Relaxed structures: Fd-3m LiGa(111) on P4/nmm CuMnAs(100)

3 cells of LiGa(111) on 2 of CuMnAs(100), with [11-2] along [011]; the film is strained by +0.5% and −3.7% in the plane and +0.4% along its normal. The learned potential PET-MAD placed the film on the substrate, for up to three pairs of terminations. DFT then relaxed up to 6 Å on each side of the interface, with the rest of the substrate held and the rest of the film rigid, and the same atoms of each slab alone.

The interface (14 As, 14 Cu, 24 Ga, 24 Li and 14 Mn atoms), relaxed in r2SCAN+rVV10:
90
Lattice="3.7767 6.2691 0 -3.7767 6.2691 0 0 0 40.32" pbc="T T F"
Mn 0 2.13 6.72
As 0 4.614 6.72
Cu -1.888 6.269 6.72
Cu 1.888 6.269 6.72
Mn 0 8.399 6.72
As 0 10.883 6.72
Cu 0 0 8.608
Mn -1.888 4.139 8.608
Mn 1.888 4.139 8.608
Cu 0 6.269 8.608
As -1.888 7.924 8.608
As 1.888 7.924 8.608
Mn 0 2.13 10.496
As 0 4.614 10.496
Cu -1.888 6.269 10.496
Cu 1.888 6.269 10.496
Mn 0 8.399 10.496
As 0 10.883 10.496
Cu 0 0 12.385
Mn -1.888 4.139 12.385
Mn 1.888 4.139 12.385
Cu 0 6.269 12.385
As -1.888 7.924 12.385
As 1.888 7.924 12.385
Mn 0.007 2.117 14.273
As 0.005 4.612 14.277
Cu -1.89 6.244 14.279
Cu 1.896 6.253 14.276
Mn 0.001 8.392 14.264
As 0 10.88 14.266
Cu -0.004 6.262 16.149
As -1.878 7.89 16.144
Mn -1.877 4.131 16.23
Mn 1.888 4.131 16.22
Cu -3.762 6.254 16.171
As 1.893 7.899 16.151
Mn 0.048 2.12 17.944
As -0.002 4.614 18.028
Mn -0.004 8.362 17.962
As 0.01 10.881 18.002
Cu 1.861 6.33 18.078
Cu -1.826 6.24 18.204
Li 1.877 4.495 19.81
Li -3.709 6.325 19.815
Ga -1.707 8.063 19.944
Ga 1.683 7.479 20.277
Li 0.48 9.787 20.322
Ga -0.379 3.171 20.394
Ga -1.537 5.601 21.016
Ga -0.165 7.576 22.005
Ga -0.141 11.573 22.096
Li 0.798 4.891 22.24
Li 0.887 1.633 22.435
Li -2.007 3.358 22.59
Li 2.209 7.174 23.286
Li -1.152 9.685 23.603
Li -1.35 5.666 23.726
Ga 0.002 3.405 24.518
Ga 0.02 7.641 24.625
Ga -0.005 11.832 24.62
Ga 1.284 5.538 25.43
Ga -2.493 7.628 25.43
Ga 1.284 9.718 25.43
Li -1.229 5.539 26.323
Li 2.547 7.628 26.323
Li -1.229 9.718 26.323
Li 0.03 3.449 27.212
Li 0.03 7.628 27.212
Li 0.03 11.807 27.212
Ga 1.292 5.538 28.105
Ga -2.485 7.628 28.105
Ga 1.292 9.717 28.105
Ga -1.21 5.537 28.978
Ga 2.567 7.627 28.978
Ga -1.21 9.717 28.978
Li 0.086 3.449 29.88
Li 0.086 7.628 29.88
Li 0.086 11.807 29.88
Li 1.387 5.538 30.83
Li -2.39 7.628 30.83
Li 1.387 9.717 30.83
Ga -1.104 5.537 31.799
Ga 2.673 7.627 31.799
Ga -1.104 9.716 31.799
Ga 0.17 3.448 32.519
Ga 0.17 7.628 32.519
Ga 0.17 11.807 32.519
Li 1.468 5.541 33.589
Li -2.309 7.631 33.589
Li 1.468 9.721 33.589

The slab of P4/nmm CuMnAs(100) alone (14 As, 14 Cu and 14 Mn atoms), relaxed in r2SCAN+rVV10:
42
Lattice="3.7767 6.2691 0 -3.7767 6.2691 0 0 0 25.6" pbc="T T F"
Mn 0 2.13 7.135
As 0 4.614 7.135
Cu -1.888 6.269 7.135
Cu 1.888 6.269 7.135
Mn 0 8.399 7.135
As 0 10.883 7.135
Cu 0 0 9.023
Mn -1.888 4.139 9.023
Mn 1.888 4.139 9.023
Cu 0 6.269 9.023
As -1.888 7.924 9.023
As 1.888 7.924 9.023
Mn 0 2.13 10.912
As 0 4.614 10.912
Cu -1.888 6.269 10.912
Cu 1.888 6.269 10.912
Mn 0 8.399 10.912
As 0 10.883 10.912
Cu 0 0 12.8
Mn -1.888 4.139 12.8
Mn 1.888 4.139 12.8
Cu 0 6.269 12.8
As -1.888 7.924 12.8
As 1.888 7.924 12.8
Mn 0 2.116 14.675
As 0 4.598 14.671
Cu -1.888 6.251 14.672
Cu 1.888 6.251 14.672
Mn 0 8.385 14.675
As 0 10.867 14.671
Cu 0 6.206 16.512
Cu 0 12.475 16.512
As -1.888 7.921 16.553
As 1.888 7.921 16.553
Mn -1.888 4.155 16.677
Mn 1.889 4.155 16.677
Mn 0 2.216 18.233
Mn 0 8.485 18.233
Cu -1.889 6.241 18.282
Cu 1.888 6.241 18.282
As 0 4.752 18.577
As 0 11.021 18.577

The strained slab of Fd-3m LiGa(111) alone (24 Ga and 24 Li atoms), relaxed in r2SCAN+rVV10:
48
Lattice="3.7767 6.2691 0 -3.7767 6.2691 0 0 0 26.88" pbc="T T F"
Li 1.132 5.551 6.492
Li -2.646 7.641 6.492
Li 1.132 9.731 6.493
Ga -1.35 5.551 7.62
Ga 2.427 7.641 7.62
Ga -1.35 9.731 7.619
Ga -0.07 3.462 8.341
Ga -0.07 7.641 8.34
Ga -0.07 11.82 8.341
Li 1.214 5.552 9.313
Li -2.561 7.641 9.313
Li 1.215 9.73 9.314
Li -1.258 5.552 10.317
Li 2.52 7.641 10.318
Li -1.258 9.731 10.316
Ga 0.037 3.462 11.224
Ga 0.037 7.641 11.224
Ga 0.037 11.82 11.224
Ga 1.314 5.551 12.102
Ga -2.463 7.641 12.102
Ga 1.314 9.731 12.102
Li -1.199 5.552 12.995
Li 2.577 7.641 12.995
Li -1.199 9.731 12.995
Li 0.06 3.462 13.885
Li 0.06 7.641 13.885
Li 0.06 11.82 13.885
Ga 1.322 5.551 14.777
Ga -2.455 7.641 14.777
Ga 1.322 9.73 14.777
Ga -1.18 5.551 15.65
Ga 2.597 7.64 15.65
Ga -1.18 9.73 15.65
Li 0.116 3.462 16.552
Li 0.116 7.641 16.552
Li 0.115 11.82 16.552
Li 1.417 5.551 17.502
Li -2.36 7.641 17.502
Li 1.417 9.73 17.502
Ga -1.074 5.55 18.471
Ga 2.703 7.64 18.471
Ga -1.074 9.729 18.471
Ga 0.2 3.461 19.192
Ga 0.2 7.641 19.192
Ga 0.2 11.82 19.192
Li 1.498 5.554 20.261
Li -2.279 7.644 20.261
Li 1.498 9.734 20.261
